Relaxed structures from a DFT study of an O vacancy holding one H in amorphous In-Ga oxide (In:Ga = 1:2)

They can include metastable forms and reference structures, such as a clean host or a free molecule. Learned potentials proposed many of the starting structures, and made any amorphous part.

A periodic cell (Ga48HIn24O107, charge +1), relaxed in r2SCAN:
180
Lattice="13.1128 0 0 0 13.1128 0 0 0 13.1128" pbc="T T T"
Ga 6.191 8.609 0.111
O 2.137 11.15 0.148
O 7.629 11.701 0.072
O 12.594 12.607 0.072
Ga 1.983 6.893 0.274
In 7.029 5.096 0.391
In 11.74 10.716 0.406
O 10.688 4.202 0.542
O 11.377 7.24 0.465
O 8.041 3.208 0.635
In 12.754 3.976 0.602
O 3.339 5.738 0.62
Ga 1.236 12.774 0.772
O 3.01 2.716 0.856
In 9.376 7.696 0.912
O 7.749 8.971 1.011
O 5.741 0.646 1.075
In 11.308 0.955 1.088
O 4.702 8.821 1.156
In 4.018 10.961 1.324
O 1.005 7.823 1.478
O 10.214 9.765 1.476
Ga 4.113 1.418 1.561
O 13.009 2.091 1.611
Ga 9.354 3.785 1.832
In 8.521 11 1.804
Ga 12.472 7.042 1.918
O 3.14 12.993 1.87
In 3.906 4.329 2.075
O 8.288 5.319 2.15
O 12.854 5.283 2.21
O 5.538 5.837 2.278
O 10.159 2.268 2.445
O 12.67 10.29 2.394
O 10.787 12.473 2.35
O 8.223 12.989 2.51
Ga 4.764 7.606 2.601
O 5.755 11.306 2.552
O 0.601 12.835 2.569
Ga 6.44 13.075 2.694
O 4.678 2.558 2.937
O 10.122 7.573 2.903
O 2.782 10.48 2.951
In 1.387 9.025 3.118
Ga 11.085 9.249 3.119
Ga 0.173 1.524 3.395
O 3.134 7.429 3.414
O 2.387 4.116 3.543
Ga 12.226 11.821 3.459
Ga 0.655 4.67 3.628
Ga 6.87 5.339 3.566
O 12.543 8.028 3.55
In 9.73 0.756 3.83
O 5.94 8.443 3.776
O 8.129 10.215 3.762
In 2.313 12.386 3.785
O 7.095 3.562 4.034
Ga 6.279 10.239 3.978
O 12.786 3.188 4.131
O 1.818 1.323 4.346
O 5.966 0.547 4.378
O 11.969 0.493 4.396
Ga 9.621 6.593 4.375
O 10.838 10.57 4.422
O 9.998 4.79 4.549
Ga 5.73 2.382 4.585
O 7.811 6.575 4.58
Ga 2.638 2.85 4.918
O 0.539 5.845 4.955
O 5.429 5.814 5.013
O 0.351 11.486 5.011
Ga 11.301 3.577 5.143
Ga 9.134 11.027 5.05
Ga 3.084 7.417 5.265
O 1.577 8.581 5.312
O 8.657 12.767 5.259
O 10.046 2.247 5.422
Ga 6.297 7.452 5.398
O 4.329 3.185 5.573
In 12.693 7.526 5.632
O 6.092 11.064 5.61
O 2.94 11.727 5.58
In 8.421 3.465 5.679
O 10.523 7.534 5.712
O 4.596 8.238 5.989
Ga 6.969 0.073 6.189
O 6.831 2.038 6.284
Ga 4.395 4.96 6.278
O 2.804 5.906 6.29
In 12.677 12.926 6.282
In 1.509 10.314 6.45
Ga 4.511 11.499 6.435
O 1.741 3.413 6.463
O 12.167 4.238 6.603
Ga 0.975 5.106 6.629
O 9.204 10.269 6.767
O 7.26 7.906 6.935
Ga 10.552 8.947 6.931
O 7.676 4.672 7.131
O 12.376 9.062 7.071
O 5.074 13.042 7.224
O 0.069 6.491 7.488
O 10.977 12.784 7.512
O 13.048 1.306 7.634
O 3.57 10.259 7.557
Ga 4.752 8.761 7.738
O 7.829 12.536 7.763
Ga 7.791 9.44 7.922
Ga 1.322 2.455 8.012
O 4.979 4.74 7.972
In 8.473 6.349 7.963
O 1.086 11.584 8.049
In 6.362 3.208 8.158
O 9.504 8.166 8.307
Ga 11.775 4.292 8.363
O 6.065 9.872 8.411
Ga 9.541 11.802 8.356
Ga 4.137 0.627 8.682
Ga 11.528 0.979 8.735
O 10.053 5.032 8.677
O 4.416 7.301 8.706
Ga 0.136 7.819 8.749
O 2.712 1.688 8.781
O 8.164 2.347 8.758
O 0.488 3.966 8.849
O 1.579 8.967 8.757
O 11.063 2.686 9.087
O 11.008 10.577 9.053
Ga 2.539 10.659 9.151
O 5.58 1.568 9.376
Ga 9.398 3.435 9.407
O 8.577 10.363 9.392
In 7.458 0.511 9.515
Ga 5.406 5.809 9.514
In 12.818 11.319 9.585
O 7.197 6.618 9.665
Ga 10.215 9.062 9.833
O 3.706 12.25 9.812
O 9.519 13.111 9.818
O 11.827 8.132 9.912
O 6.098 4.09 10.216
O 0.995 6.724 10.167
In 2.919 7.675 10.15
O 12.155 0.073 10.254
O 3.652 9.66 10.315
In 5.427 10.607 10.31
In 0.803 4.681 10.804
O 1.47 11.105 10.764
O 6.745 12.101 10.79
O 4.213 6.178 10.909
O 11.706 5.329 11.075
Ga 5.584 2.629 11.206
O 9.2 3.588 11.219
O 2.761 3.828 11.311
Ga 7.747 7.323 11.273
O 9.219 8.553 11.345
Ga 10.627 12.919 11.292
O 6.576 9.269 11.52
In 8.317 10.595 11.544
Ga 2.985 12.252 11.592
O 7.077 1.416 11.697
H 4.407 1.72 11.737
In 12.435 7.276 11.719
Ga 10.21 4.938 12.02
O 10.323 11.246 11.976
O 0.388 2.986 12.08
Ga 3.999 4.919 12.16
O 2.355 8.23 12.18
Ga 1.443 9.808 12.181
O 12.795 9.402 12.267
O 2.107 0.559 12.398
Ga 8.616 2.218 12.354
Ga 2.137 2.418 12.351
O 10.085 1.102 12.513
O 8.857 6.144 12.469
O 4.631 11.797 12.474
O 6.443 6.888 12.588
Ga 6.306 12.851 12.572
O 0.65 5.784 12.727
O 5.38 3.952 12.891

A periodic cell (Ga48HIn24O107, charge +1), relaxed in HSE06:
180
Lattice="13.1128 0 0 0 13.1128 0 0 0 13.1128" pbc="T T T"
Ga 6.2 8.608 0.117
O 2.14 11.151 0.145
O 7.613 11.664 0.062
O 12.576 12.593 0.078
Ga 1.981 6.887 0.273
In 7.02 5.1 0.381
In 11.73 10.704 0.399
O 10.675 4.216 0.548
O 11.385 7.263 0.471
O 8.035 3.219 0.595
In 12.729 3.993 0.604
O 3.324 5.718 0.614
Ga 1.217 12.752 0.754
O 3.026 2.708 0.856
In 9.392 7.692 0.921
O 7.76 8.944 1.018
O 5.758 0.642 1.079
In 11.298 0.957 1.077
O 4.724 8.834 1.172
In 4.017 10.973 1.334
O 1.021 7.81 1.495
O 10.211 9.776 1.486
Ga 4.135 1.42 1.562
O 12.966 2.11 1.612
Ga 9.329 3.775 1.808
In 8.495 10.965 1.795
Ga 12.477 7.054 1.922
O 3.178 12.995 1.888
In 3.895 4.329 2.075
O 8.259 5.298 2.138
O 12.852 5.295 2.206
O 5.514 5.845 2.295
O 10.114 2.255 2.419
O 12.667 10.305 2.387
O 10.802 12.503 2.355
O 8.226 12.942 2.508
Ga 4.77 7.619 2.616
O 5.748 11.306 2.565
O 0.616 12.854 2.554
Ga 6.449 13.065 2.693
O 4.688 2.575 2.926
O 10.146 7.571 2.898
O 2.751 10.502 2.936
In 1.397 9.026 3.113
Ga 11.095 9.262 3.119
Ga 0.17 1.547 3.38
O 3.142 7.467 3.43
Ga 12.234 11.839 3.436
O 2.376 4.126 3.537
Ga 0.647 4.687 3.624
Ga 6.863 5.349 3.563
O 12.558 8.052 3.551
In 9.721 0.752 3.805
O 5.932 8.454 3.801
O 8.126 10.219 3.767
In 2.32 12.415 3.769
O 7.088 3.578 4.049
Ga 6.282 10.245 3.989
O 12.778 3.208 4.124
O 1.814 1.345 4.327
O 11.969 0.52 4.373
O 5.998 0.567 4.37
Ga 9.626 6.603 4.374
O 10.841 10.588 4.41
Ga 5.727 2.393 4.579
O 9.99 4.805 4.571
O 7.816 6.593 4.554
Ga 2.625 2.867 4.916
O 0.527 5.862 4.948
O 5.453 5.816 5.026
Ga 9.141 11.028 5.047
O 0.342 11.534 5.021
Ga 11.293 3.59 5.136
O 8.67 12.77 5.249
Ga 3.088 7.44 5.276
O 1.586 8.617 5.321
O 10.034 2.26 5.389
Ga 6.31 7.451 5.407
O 2.963 11.744 5.55
O 4.319 3.196 5.555
In 12.712 7.554 5.637
O 6.087 11.081 5.608
In 8.417 3.471 5.67
O 10.547 7.55 5.686
O 4.606 8.222 6.012
Ga 6.987 0.089 6.183
In 12.615 12.966 6.246
O 6.83 2.047 6.288
Ga 4.4 4.966 6.27
O 2.81 5.907 6.263
In 1.536 10.377 6.408
Ga 4.516 11.511 6.441
O 1.731 3.424 6.465
O 12.166 4.237 6.599
Ga 0.975 5.118 6.607
O 9.21 10.255 6.758
O 7.286 7.889 6.939
Ga 10.549 8.928 6.928
O 12.365 9.05 7.091
O 7.725 4.65 7.159
O 5.068 13.043 7.236
O 0.102 6.502 7.476
O 3.567 10.261 7.545
O 10.978 12.774 7.524
O 13.061 1.279 7.636
Ga 4.737 8.759 7.753
O 7.838 12.546 7.755
Ga 7.793 9.43 7.913
Ga 1.316 2.457 8.011
O 5.01 4.747 7.951
In 8.476 6.336 7.995
O 1.112 11.532 8.07
In 6.369 3.204 8.162
O 9.516 8.15 8.307
Ga 11.771 4.261 8.353
O 6.066 9.852 8.412
Ga 9.539 11.794 8.369
Ga 4.132 0.621 8.694
Ga 11.547 0.963 8.74
O 10.067 5.019 8.694
O 4.411 7.3 8.722
O 2.714 1.687 8.751
O 8.145 2.338 8.793
Ga 0.148 7.8 8.764
O 1.594 8.931 8.827
O 0.461 3.934 8.876
O 11.044 2.659 9.052
O 11.012 10.582 9.091
Ga 2.538 10.631 9.158
O 5.58 1.56 9.376
Ga 9.398 3.424 9.402
O 8.577 10.356 9.373
In 7.447 0.495 9.509
Ga 5.399 5.802 9.513
In 12.829 11.313 9.577
O 7.198 6.606 9.678
Ga 10.23 9.046 9.826
O 3.7 12.247 9.823
O 9.498 13.086 9.83
O 11.838 8.119 9.924
O 6.082 4.079 10.202
O 0.997 6.693 10.18
In 2.916 7.664 10.164
O 12.145 0.051 10.253
O 3.671 9.653 10.311
In 5.436 10.59 10.306
In 0.791 4.671 10.816
O 1.468 11.096 10.771
O 6.736 12.087 10.783
O 4.202 6.159 10.905
O 11.704 5.33 11.11
Ga 5.59 2.618 11.196
O 9.214 3.58 11.213
O 2.743 3.817 11.321
Ga 7.746 7.329 11.278
O 9.21 8.56 11.322
Ga 10.616 12.905 11.291
O 6.584 9.269 11.528
In 8.319 10.593 11.524
Ga 2.987 12.25 11.597
O 7.075 1.399 11.696
H 4.404 1.722 11.741
In 12.438 7.266 11.727
Ga 10.197 4.939 12.023
O 10.306 11.246 11.991
O 0.386 2.999 12.107
Ga 3.988 4.902 12.155
O 2.35 8.228 12.184
Ga 1.441 9.806 12.184
Ga 8.614 2.211 12.334
O 12.799 9.392 12.288
O 2.1 0.554 12.409
Ga 2.127 2.415 12.369
O 10.084 1.099 12.504
O 8.86 6.158 12.474
O 4.625 11.807 12.492
O 6.449 6.891 12.592
Ga 6.305 12.835 12.574
O 0.642 5.789 12.735
O 5.385 3.961 12.875

A periodic cell (Ga48HIn24O107, charge -1), relaxed in r2SCAN:
180
Lattice="13.1128 0 0 0 13.1128 0 0 0 13.1128" pbc="T T T"
O 12.515 12.604 0.029
O 5.288 4.046 0.148
Ga 6.196 8.652 0.095
In 11.775 10.646 0.348
In 7.017 5.126 0.373
Ga 1.973 6.963 0.392
O 11.37 7.227 0.444
O 10.643 4.234 0.467
O 8.017 3.209 0.556
O 1.939 10.955 0.624
In 12.688 4.084 0.653
O 3.289 5.769 0.67
Ga 1.1 12.62 0.787
In 9.366 7.612 0.911
O 5.853 0.7 1.024
In 11.34 1.036 1.008
O 3.015 2.708 1.046
O 7.769 8.912 1.001
O 4.741 8.882 1.166
O 0.893 7.831 1.536
O 10.259 9.726 1.463
In 4.026 11.011 1.478
In 8.534 10.958 1.594
Ga 4.232 1.441 1.658
O 12.976 2.2 1.681
Ga 9.322 3.794 1.745
Ga 12.315 7.106 2.038
In 4.005 4.39 2.105
O 8.35 5.38 2.075
O 12.797 5.346 2.281
O 5.625 5.919 2.301
O 12.68 10.416 2.327
O 3.589 12.981 2.313
O 10.148 2.317 2.382
O 10.92 12.627 2.361
O 8.345 12.917 2.376
O 5.981 11.237 2.544
Ga 4.808 7.644 2.57
O 0.757 12.943 2.583
Ga 6.558 13.056 2.591
O 10.273 7.473 2.833
O 4.803 2.651 2.965
In 1.31 9.251 2.974
Ga 11.045 9.366 3.148
O 2.922 10.452 3.177
O 3.161 7.32 3.257
Ga 0.263 1.569 3.428
Ga 12.328 11.926 3.425
Ga 6.955 5.393 3.542
O 2.428 4.16 3.59
Ga 0.698 4.73 3.644
O 12.517 8.219 3.573
O 8.433 10.101 3.571
In 9.827 0.8 3.768
O 6.005 8.429 3.761
Ga 6.588 10.152 3.909
O 7.228 3.621 3.962
In 2.48 12.408 3.981
O 12.872 3.237 4.219
O 6.198 0.611 4.251
O 12.069 0.54 4.446
Ga 9.701 6.633 4.375
O 10.939 10.717 4.423
O 1.865 1.345 4.482
Ga 5.843 2.428 4.538
O 7.892 6.611 4.585
O 10.087 4.858 4.654
O 0.553 11.547 4.854
Ga 2.669 2.905 4.99
O 5.543 5.759 5.032
O 0.468 5.92 4.958
Ga 9.146 11.059 4.978
Ga 2.975 7.389 5.071
O 1.552 8.624 5.137
Ga 11.4 3.643 5.245
O 8.794 12.836 5.186
O 10.134 2.312 5.428
Ga 6.267 7.45 5.373
O 4.394 3.191 5.586
O 10.597 7.708 5.58
In 12.749 7.703 5.638
O 6.869 10.819 5.61
In 8.505 3.565 5.651
O 3.205 11.555 5.762
O 4.487 8.133 5.854
Ga 7.09 0.115 6.025
O 6.959 2.131 6.176
O 2.825 5.918 6.192
Ga 4.417 4.978 6.255
In 1.554 10.36 6.337
In 12.743 12.898 6.283
O 1.723 3.524 6.498
Ga 0.969 5.223 6.628
O 12.173 4.4 6.739
O 9.261 10.31 6.715
O 5.499 0.069 6.944
O 7.166 8.021 6.88
Ga 10.499 8.948 6.95
Ga 4.469 11.76 7.04
O 7.662 4.628 7.186
O 12.325 9.183 7.165
Ga 7.276 9.887 7.235
O 0.349 6.761 7.458
O 13.002 1.415 7.58
Ga 4.29 8.58 7.587
O 11.016 12.664 7.614
O 5.362 10.141 7.731
O 0.689 11.72 7.691
O 7.926 12.526 7.659
O 2.636 9.35 7.8
In 8.324 6.391 7.934
Ga 1.265 2.551 8.021
In 6.241 3.028 8.026
O 4.965 4.677 7.963
O 9.674 7.885 8.21
Ga 9.474 11.712 8.241
Ga 11.683 4.234 8.495
Ga 11.625 0.942 8.722
O 2.743 1.884 8.668
O 9.957 4.945 8.721
O 3.546 11.965 8.661
O 8.023 2.184 8.79
O 4.521 7.279 8.806
Ga 0.231 7.906 8.874
O 0.392 3.968 8.97
O 10.936 2.568 9.081
O 7.7 10.122 9.07
O 10.563 10.363 9.108
In 12.513 11.059 9.152
Ga 9.237 3.352 9.348
Ga 2.473 10.546 9.338
In 7.248 0.32 9.406
O 5.397 1.466 9.373
Ga 3.663 0.594 9.489
Ga 5.44 5.667 9.52
O 0.799 9.566 9.56
O 7.159 6.534 9.685
Ga 10.197 8.661 9.769
O 11.816 7.894 9.949
In 5.666 10.252 9.889
O 9.149 12.534 10.044
O 6.14 3.985 10.214
O 1.186 6.791 10.161
O 12.013 12.932 10.16
O 3.787 9.569 10.262
In 3.131 7.598 10.403
O 6.355 12.033 10.681
In 0.826 4.681 10.876
O 4.271 5.973 10.948
Ga 5.615 2.46 11.037
O 1.922 11.333 11.02
O 11.755 5.302 11.078
O 9.167 3.543 11.172
Ga 7.644 7.378 11.243
O 9.123 8.59 11.218
In 8.329 10.678 11.214
Ga 10.552 12.778 11.296
O 2.696 3.741 11.486
O 6.596 9.184 11.469
O 7.086 1.291 11.604
Ga 3.179 12.656 11.579
In 12.518 7.31 11.8
Ga 10.182 4.928 11.911
H 4.497 1.973 11.97
O 10.274 11.153 12.074
O 0.309 2.997 12.187
Ga 1.563 9.941 12.219
Ga 8.568 2.163 12.293
Ga 3.967 4.814 12.285
O 2.439 8.292 12.302
O 12.917 9.394 12.271
O 10.077 1.075 12.429
O 8.843 6.162 12.377
Ga 6.212 12.751 12.526
Ga 2.009 2.416 12.64
O 6.404 6.902 12.599
O 0.688 5.824 12.736
O 4.515 11.879 12.693
O 2.115 0.573 12.771
O 7.594 11.606 12.971

A periodic cell (Ga48HIn24O107, charge -1), relaxed in HSE06:
180
Lattice="13.1128 0 0 0 13.1128 0 0 0 13.1128" pbc="T T T"
O 12.497 12.592 0.041
Ga 6.208 8.663 0.097
O 5.287 4.07 0.16
In 11.785 10.63 0.344
In 7.009 5.137 0.39
Ga 1.983 6.974 0.386
O 8.018 3.226 0.526
O 10.639 4.252 0.496
O 11.377 7.261 0.465
O 1.943 10.977 0.61
In 12.675 4.082 0.656
O 3.28 5.764 0.671
Ga 1.087 12.629 0.777
In 9.375 7.626 0.921
O 5.854 0.691 1.033
In 11.318 1.022 1.013
O 3.027 2.7 1.031
O 7.788 8.922 0.983
O 4.765 8.894 1.18
O 0.922 7.843 1.546
O 10.268 9.741 1.463
In 4.02 11.025 1.49
In 8.55 10.963 1.582
Ga 4.241 1.443 1.662
O 12.932 2.198 1.679
Ga 9.303 3.784 1.74
Ga 12.35 7.116 2.029
In 3.999 4.386 2.094
O 8.325 5.357 2.085
O 12.828 5.357 2.26
O 5.608 5.92 2.317
O 12.677 10.418 2.331
O 3.587 12.992 2.319
O 10.104 2.295 2.369
O 10.916 12.639 2.379
O 8.341 12.898 2.371
Ga 4.809 7.649 2.577
O 5.95 11.246 2.575
O 0.747 12.953 2.572
Ga 6.56 13.049 2.6
O 10.243 7.496 2.843
O 4.803 2.662 2.958
In 1.295 9.263 2.983
Ga 11.032 9.362 3.151
O 2.889 10.473 3.162
O 3.169 7.339 3.271
Ga 0.246 1.571 3.419
Ga 12.322 11.926 3.424
O 8.427 10.116 3.548
O 2.42 4.162 3.58
Ga 0.696 4.738 3.642
Ga 6.939 5.398 3.552
O 12.508 8.215 3.565
In 9.817 0.792 3.765
O 5.998 8.426 3.779
Ga 6.594 10.142 3.9
O 7.211 3.632 3.984
In 2.464 12.424 3.968
O 6.227 0.64 4.248
O 12.859 3.248 4.198
Ga 9.69 6.636 4.374
O 10.92 10.712 4.417
O 12.07 0.542 4.451
O 1.855 1.359 4.462
Ga 5.832 2.438 4.539
O 7.884 6.613 4.584
O 10.077 4.864 4.659
O 0.552 11.561 4.846
Ga 2.652 2.913 4.982
O 0.451 5.922 4.955
Ga 9.12 11.048 4.983
O 5.547 5.757 5.05
Ga 2.977 7.399 5.077
O 1.543 8.631 5.136
Ga 11.389 3.646 5.226
O 8.784 12.83 5.174
O 10.117 2.322 5.398
Ga 6.262 7.445 5.386
O 4.376 3.194 5.571
In 8.5 3.57 5.642
O 10.603 7.697 5.575
In 12.749 7.709 5.641
O 6.91 10.768 5.607
O 3.212 11.573 5.738
O 4.483 8.123 5.875
Ga 7.108 0.152 6.037
O 6.953 2.149 6.194
O 2.82 5.909 6.172
Ga 4.41 4.972 6.253
In 1.58 10.38 6.309
In 12.733 12.9 6.276
O 1.719 3.524 6.505
Ga 0.966 5.226 6.615
O 12.177 4.376 6.723
O 9.264 10.303 6.722
O 5.513 0.039 6.921
O 7.166 7.997 6.896
Ga 10.486 8.929 6.942
Ga 4.466 11.751 7.033
O 7.718 4.615 7.209
O 12.301 9.166 7.168
Ga 7.273 9.858 7.235
O 0.353 6.761 7.453
O 13.02 1.393 7.592
Ga 4.282 8.582 7.604
O 11.026 12.643 7.62
O 5.361 10.135 7.733
O 0.672 11.706 7.652
O 7.96 12.577 7.663
O 2.638 9.373 7.775
O 4.996 4.676 7.946
Ga 1.265 2.553 8.032
In 6.274 3.043 8.045
In 8.326 6.381 7.959
O 9.675 7.869 8.212
Ga 9.467 11.698 8.246
Ga 11.686 4.197 8.466
O 3.53 11.971 8.639
Ga 11.644 0.915 8.729
O 2.72 1.89 8.723
O 9.99 4.93 8.747
O 8.022 2.189 8.84
O 4.492 7.253 8.795
Ga 0.238 7.893 8.882
O 0.375 3.958 8.988
O 10.939 2.538 9.054
O 7.695 10.151 9.056
O 10.56 10.353 9.112
In 12.5 11.033 9.091
Ga 2.48 10.539 9.329
In 7.261 0.314 9.416
O 5.41 1.458 9.359
Ga 9.263 3.342 9.361
Ga 3.671 0.588 9.483
Ga 5.435 5.664 9.516
O 0.797 9.57 9.534
O 7.155 6.533 9.694
Ga 10.211 8.65 9.763
In 5.678 10.26 9.889
O 11.828 7.89 9.964
O 9.145 12.505 10.06
O 6.135 3.981 10.199
O 1.206 6.788 10.151
O 3.808 9.546 10.21
O 12.009 12.892 10.152
In 3.141 7.587 10.409
O 6.347 12.037 10.681
In 0.815 4.694 10.883
Ga 5.625 2.449 11.014
O 4.291 5.982 10.959
O 1.958 11.306 11.017
O 11.759 5.321 11.14
O 9.201 3.535 11.181
O 9.113 8.593 11.189
In 8.336 10.671 11.219
Ga 7.645 7.38 11.25
Ga 10.558 12.755 11.3
O 2.687 3.765 11.487
O 6.596 9.186 11.466
O 7.086 1.287 11.609
Ga 3.182 12.65 11.586
In 12.509 7.311 11.817
Ga 10.177 4.933 11.937
H 4.496 2.002 11.959
O 10.272 11.141 12.089
O 0.322 3.025 12.203
Ga 1.575 9.941 12.225
Ga 8.573 2.159 12.286
Ga 3.968 4.819 12.287
O 2.461 8.299 12.298
O 12.936 9.383 12.286
O 10.075 1.06 12.427
O 8.854 6.18 12.395
Ga 6.213 12.744 12.533
Ga 2.02 2.424 12.627
O 6.422 6.912 12.615
O 2.091 0.579 12.748
O 0.693 5.854 12.731
O 4.515 11.888 12.711
O 7.59 11.593 12.967

A periodic cell (Ga48In24O108), relaxed in r2SCAN:
180
Lattice="13.1128 0 0 0 13.1128 0 0 0 13.1128" pbc="T T T"
O 12.468 12.591 0.015
Ga 6.159 8.658 0.061
In 6.995 5.054 0.332
In 11.707 10.633 0.323
Ga 2.082 6.931 0.439
O 10.688 4.244 0.512
O 8.058 3.215 0.61
O 11.395 7.28 0.552
In 12.738 4.063 0.678
O 3.402 5.683 0.658
O 1.887 10.929 0.71
Ga 1.081 12.623 0.724
In 11.334 1.042 1.031
O 3.064 2.792 0.981
In 9.325 7.616 0.977
O 7.71 8.939 1.003
O 5.855 0.704 1.118
O 4.721 8.802 1.184
In 4.013 10.998 1.45
O 10.175 9.775 1.467
Ga 4.241 1.506 1.611
In 8.439 10.988 1.625
O 12.977 2.192 1.708
O 1.078 7.766 1.685
Ga 9.365 3.823 1.784
Ga 12.463 7.111 2.038
O 8.37 5.393 2.077
O 5.687 5.777 2.199
O 3.546 13.023 2.242
O 12.783 5.329 2.313
O 12.604 10.415 2.302
O 10.159 2.329 2.422
In 3.841 4.513 2.351
O 10.865 12.643 2.369
Ga 4.876 7.532 2.532
O 0.727 12.931 2.545
O 8.284 12.921 2.498
O 5.902 11.237 2.588
Ga 6.497 13.052 2.69
O 4.789 2.729 2.944
O 10.089 7.601 2.94
In 1.229 9.395 2.963
Ga 10.966 9.336 3.138
O 2.964 10.417 3.179
O 3.35 6.89 3.297
Ga 0.23 1.543 3.443
Ga 12.284 11.93 3.401
Ga 6.992 5.347 3.513
O 12.473 8.218 3.555
O 2.287 4.05 3.658
Ga 0.589 4.699 3.725
O 8.319 10.167 3.665
In 9.786 0.819 3.794
O 5.987 8.348 3.776
Ga 6.491 10.097 3.901
In 2.475 12.404 3.924
O 7.229 3.577 3.979
O 12.812 3.187 4.278
O 6.085 0.599 4.378
O 10.921 10.719 4.4
O 12.041 0.502 4.451
O 1.802 1.277 4.543
Ga 5.782 2.459 4.54
Ga 9.673 6.658 4.456
O 7.857 6.543 4.64
O 10.087 4.869 4.689
O 0.57 11.509 4.806
O 5.499 5.706 5.007
O 0.432 5.926 5.007
Ga 3.005 7.345 5.049
Ga 9.192 11.123 4.962
Ga 2.588 2.837 5.067
O 1.597 8.6 5.079
O 8.715 12.857 5.228
Ga 11.368 3.632 5.315
Ga 6.242 7.378 5.412
O 10.096 2.304 5.477
O 4.327 3.157 5.588
In 12.741 7.735 5.645
In 8.495 3.589 5.661
O 10.589 7.705 5.665
O 6.438 10.729 5.667
O 3.25 11.535 5.713
O 4.471 8.142 5.913
Ga 7.078 0.294 6.141
O 6.881 2.181 6.235
O 2.8 5.907 6.208
Ga 4.378 4.946 6.259
In 1.569 10.351 6.306
In 12.768 12.892 6.274
Ga 4.864 11.36 6.485
O 1.723 3.519 6.568
Ga 0.969 5.241 6.677
O 9.125 10.301 6.651
O 12.193 4.408 6.774
O 7.147 7.973 6.918
Ga 10.493 9.029 6.986
O 12.329 9.314 7.045
O 5.223 13.055 7.053
O 7.703 4.694 7.176
Ga 7.293 9.78 7.359
O 0.364 6.821 7.491
O 12.961 1.428 7.556
O 11 12.601 7.591
Ga 4.278 8.576 7.675
O 0.8 11.768 7.672
O 7.816 12.639 7.684
O 2.762 9.616 7.813
O 4.968 4.715 7.945
O 5.409 10.108 7.899
Ga 1.295 2.467 8.041
In 8.402 6.392 7.994
In 6.385 3.192 8.125
O 9.669 7.942 8.244
Ga 9.335 11.661 8.299
Ga 4.177 0.547 8.515
Ga 11.76 4.191 8.526
O 2.7 1.545 8.572
Ga 11.588 0.898 8.698
O 8.19 2.264 8.721
O 10.056 4.966 8.769
O 4.418 7.224 8.826
O 0.474 3.925 9
Ga 0.227 7.868 8.975
O 7.899 10.31 9.048
O 10.597 10.321 8.983
In 12.51 11.068 9.019
O 11.028 2.556 9.173
O 5.549 1.548 9.256
Ga 9.358 3.383 9.426
Ga 2.454 10.597 9.442
In 7.409 0.483 9.529
Ga 5.414 5.676 9.537
O 0.789 9.57 9.531
O 3.789 12.137 9.584
O 7.152 6.547 9.692
Ga 10.193 8.713 9.818
O 11.8 7.901 10.021
In 5.48 10.508 10.044
O 9.268 12.648 9.994
O 6.12 3.974 10.15
O 12.08 12.904 10.121
O 1.175 6.769 10.235
O 3.726 9.514 10.288
In 3.127 7.562 10.483
O 6.534 12.101 10.721
In 0.862 4.657 10.917
O 4.272 5.949 11.001
O 1.903 11.353 11.109
Ga 5.603 2.484 11.161
O 9.209 3.611 11.229
O 11.82 5.317 11.177
O 9.079 8.636 11.236
Ga 7.646 7.39 11.25
In 8.256 10.733 11.295
Ga 10.643 12.789 11.29
O 2.758 3.64 11.385
O 6.527 9.22 11.432
Ga 3.333 12.628 11.537
O 7.178 1.417 11.583
O 4.583 1.01 11.775
In 12.54 7.297 11.873
Ga 10.223 4.979 11.98
O 10.265 11.145 11.998
O 0.375 2.995 12.217
Ga 8.644 2.205 12.332
Ga 3.977 4.702 12.273
Ga 1.57 9.941 12.282
O 10.132 1.091 12.425
O 8.879 6.205 12.416
O 2.456 8.288 12.366
O 12.938 9.358 12.353
Ga 6.083 12.895 12.514
O 2.088 0.514 12.635
Ga 2.084 2.353 12.584
O 6.421 6.886 12.605
O 4.556 11.632 12.618
O 5.457 3.75 12.746
O 0.764 5.82 12.811
O 7.535 11.721 13.03
